Relaxed surfaces of BFe2 (I4/mcm)

Miller indices refer to the conventional cell with roughly a = 5.1 Å, c = 4.2 Å. A slab's termination, or an adsorbate's site, needn't be the most stable one. Unless it was free, the lattice is the bulk crystal's, which may come from another functional.

A (101) slab (6 B and 12 Fe atoms, net moment 25.7 μB), relaxed in RPBE:
18
Lattice="4.1893 0 0 -1.0899 4.0451 0 0 0 22.868" pbc="T T F"
Fe 2.717 2.261 7.123
B 0.613 2.743 7.471
Fe 0.631 0.634 7.569
Fe 2.728 0.093 8.656
B 1.606 1.965 8.963
Fe -0.478 2.484 9.275
Fe 0.644 0.591 10.343
B 2.741 1.103 10.638
Fe 1.668 3.001 10.872
Fe -0.408 2.453 11.996
B 3.798 0.307 12.23
Fe 1.705 0.818 12.525
Fe 1.738 2.97 13.593
B -0.346 3.489 13.905
Fe 3.811 1.316 14.212
Fe 1.719 0.775 15.299
B 0.647 2.711 15.397
Fe 2.733 3.193 15.744

A (101) slab with O added as an adsorbate (18 B, 36 Fe and 1 O atoms, net moment 76.6 μB), relaxed in RPBE with the first 27 atoms held:
55
Lattice="-5.2792 4.0451 0 -2.0096 -8.0901 0 0 0 22.868" pbc="T T F"
Fe -3.482 -5.829 5.873
Fe -4.572 -1.784 5.873
Fe -5.662 2.261 5.873
B -5.586 -5.347 6.221
B -1.396 -5.347 6.221
B -2.486 -1.302 6.221
Fe -6.658 -3.411 6.319
Fe -2.468 -3.411 6.319
Fe -3.558 0.634 6.319
Fe -4.561 -3.952 7.406
Fe -5.651 0.093 7.406
Fe -1.461 0.093 7.406
B -5.683 -2.08 7.713
B -1.494 -2.08 7.713
B -2.583 1.965 7.713
Fe -2.488 -5.606 8.025
Fe -3.578 -1.561 8.025
Fe -4.667 2.484 8.025
Fe -6.644 -3.454 9.093
Fe -2.455 -3.454 9.093
Fe -3.545 0.591 9.093
B -4.547 -2.942 9.388
B -5.637 1.103 9.388
B -1.448 1.103 9.388
Fe -4.531 -5.089 9.622
Fe -5.621 -1.044 9.622
Fe -1.432 -1.044 9.622
Fe -2.411 -5.652 10.727
Fe -3.511 -1.594 10.739
Fe -4.594 2.442 10.74
B -2.385 -7.789 10.998
B -3.47 -3.757 10.999
B -4.575 0.275 11.027
Fe -5.574 -3.218 11.267
Fe -1.378 -3.224 11.276
Fe -2.476 0.82 11.274
Fe -4.486 -5.121 12.327
Fe -1.36 -1.073 12.33
Fe -5.608 -1.074 12.447
B -6.562 -4.594 12.62
B -2.443 -4.557 12.555
B -3.468 -0.53 12.621
Fe -3.466 -2.706 12.934
Fe -2.362 -6.726 12.972
Fe -4.58 1.317 12.964
Fe -5.523 -3.316 14.001
Fe -2.462 0.787 14.015
Fe -1.388 -3.253 14.074
B -2.403 -1.317 14.135
B -3.55 2.706 14.132
Fe -3.5 -4.91 14.484
Fe -4.422 -0.953 14.502
Fe -0.352 -0.794 14.472
B -6.547 -1.651 14.59
O -1.749 -4.773 15.484

A (101) slab (18 B and 36 Fe atoms, net moment 77 μB), relaxed in RPBE with the first 27 atoms held:
54
Lattice="-5.2792 4.0451 0 -2.0096 -8.0901 0 0 0 22.868" pbc="T T F"
Fe -3.482 -5.829 5.873
Fe -4.572 -1.784 5.873
Fe -5.662 2.261 5.873
B -5.586 -5.347 6.221
B -1.396 -5.347 6.221
B -2.486 -1.302 6.221
Fe -6.658 -3.411 6.319
Fe -2.468 -3.411 6.319
Fe -3.558 0.634 6.319
Fe -4.561 -3.952 7.406
Fe -5.651 0.093 7.406
Fe -1.461 0.093 7.406
B -5.683 -2.08 7.713
B -1.494 -2.08 7.713
B -2.583 1.965 7.713
Fe -2.488 -5.606 8.025
Fe -3.578 -1.561 8.025
Fe -4.667 2.484 8.025
Fe -6.644 -3.454 9.093
Fe -2.455 -3.454 9.093
Fe -3.545 0.591 9.093
B -4.547 -2.942 9.388
B -5.637 1.103 9.388
B -1.448 1.103 9.388
Fe -4.531 -5.089 9.622
Fe -5.621 -1.044 9.622
Fe -1.432 -1.044 9.622
Fe -2.418 -5.636 10.748
Fe -3.508 -1.591 10.748
Fe -4.598 2.454 10.748
B -2.404 -7.781 10.978
B -3.493 -3.737 10.978
B -4.584 0.309 10.978
Fe -5.584 -3.228 11.277
Fe -1.395 -3.228 11.276
Fe -2.486 0.816 11.276
Fe -4.459 -5.12 12.343
Fe -5.549 -1.075 12.344
Fe -1.36 -1.075 12.343
B -6.543 -4.603 12.659
B -2.354 -4.603 12.659
B -3.443 -0.558 12.66
Fe -2.384 -6.776 12.964
Fe -3.473 -2.731 12.964
Fe -4.564 1.314 12.963
B -1.362 -5.38 14.149
Fe -5.566 -3.272 14.051
Fe -1.377 -3.272 14.052
B -2.45 -1.335 14.149
Fe -2.467 0.773 14.051
B -3.54 2.709 14.149
Fe -3.466 -4.898 14.495
Fe -4.555 -0.856 14.495
Fe -0.365 -0.856 14.494
